Relaxed surfaces of Ti4MoCo (Cmmm)

Miller indices refer to the conventional cell with roughly a = 4.4 Å, b = 9.6 Å, c = 4.4 Å. A slab's termination, or an adsorbate's site, needn't be the most stable one. Unless it was free, the lattice is the bulk crystal's, which may come from another functional.

A (010) slab (3 Co, 3 Mo and 12 Ti atoms, net moment 1 μB), relaxed in r2SCAN:
18
Lattice="4.3629 0 0 0 4.3753 0 0 0 27.4799" pbc="T T F"
Ti 0 0 7.529
Ti 2.181 2.188 7.526
Mo 0 2.188 8.847
Co 2.181 0 8.859
Ti 0 0 10.441
Ti 2.181 2.188 10.427
Ti 2.181 0 12.263
Ti 0 2.188 12.258
Mo 0 0 13.74
Co 2.181 2.188 13.74
Ti 2.181 0 15.217
Ti 0 2.188 15.222
Ti 0 0 17.038
Ti 2.181 2.188 17.053
Co 2.181 0 18.62
Mo 0 2.188 18.632
Ti 0 0 19.951
Ti 2.181 2.188 19.953

A (001) slab (3 Co, 3 Mo and 12 Ti atoms, net moment 5.1 μB), relaxed in r2SCAN with the first 6 atoms held:
18
Lattice="4.3753 0 0 -2.1877 4.9101 0 0 0 25.6072" pbc="T T F"
Co 2.188 0 11.713
Ti 0 1.47 11.713
Ti 2.188 3.44 11.713
Mo 0 0 13.894
Ti 2.188 1.48 13.894
Ti 0 3.43 13.894
Ti 0 1.414 7.438
Ti 2.188 3.497 7.438
Co 2.188 0 7.517
Mo 0 0 9.529
Ti 2.188 1.533 9.468
Ti 0 3.377 9.468
Co 2.188 0 16.099
Ti 0 1.488 16.111
Ti 2.188 3.422 16.111
Ti 2.188 1.48 18.13
Ti 0 3.43 18.13
Mo 0 0 18.188
